Relaxed surfaces of DyO2H2Cl (P21/m)

Miller indices refer to the conventional cell with roughly a = 6.2 Å, b = 3.6 Å, c = 6.6 Å, beta = 108.0°. A slab's termination, or an adsorbate's site, needn't be the most stable one. Unless it was free, the lattice is the bulk crystal's, which may come from another functional.

A (001) slab (4 Cl, 4 Dy, 8 H and 8 O atoms), relaxed in r2SCAN+rVV10:
24
Lattice="3.6229 0 0 0 6.0925 0 0 0 27.0029" pbc="T T F"
Cl 2.717 3.49 7.744
H 2.717 0.644 8.391
H 0.906 5.246 8.969
O 2.717 0.982 9.294
Dy 0.906 2.586 9.644
O 0.906 4.899 9.867
O 2.717 3.265 10.956
Dy 2.717 5.622 11.125
O 0.906 1.041 11.372
H 2.717 2.865 11.837
H 0.906 1.402 12.27
Cl 0.906 4.633 13.1
Cl 2.717 1.46 13.903
H 2.717 4.691 14.733
H 0.906 3.227 15.165
O 2.717 5.051 15.631
Dy 0.906 0.471 15.878
O 0.906 2.827 16.046
O 2.717 1.194 17.136
Dy 2.717 3.507 17.359
O 0.906 5.111 17.709
H 2.717 0.847 18.034
H 0.906 5.448 18.612
Cl 0.906 2.602 19.259

A (100) slab (4 Cl, 4 Dy, 8 H and 8 O atoms), relaxed in r2SCAN+rVV10:
24
Lattice="3.6229 0 0 0 6.5912 0 0 0 25.7073" pbc="T T F"
H 0.906 3.621 7.404
O 0.906 2.718 7.739
Cl 0.906 6.416 8.391
Dy 2.717 1.965 8.903
H 2.717 4.843 8.987
O 2.717 4.143 9.655
O 0.906 2.252 10.414
H 0.906 1.553 11.082
Dy 0.906 4.429 11.148
Cl 2.717 0.024 11.443
H 2.717 2.51 12.195
O 2.717 3.471 12.289
O 0.906 5.049 13.418
H 0.906 6.011 13.513
Cl 0.906 1.905 14.264
H 2.717 0.376 14.626
Dy 2.717 4.092 14.559
O 2.717 6.269 15.293
O 0.906 4.378 16.052
H 0.906 3.678 16.72
Dy 0.906 6.556 16.804
Cl 2.717 2.105 17.317
O 2.717 5.803 17.969
H 2.717 4.9 18.303
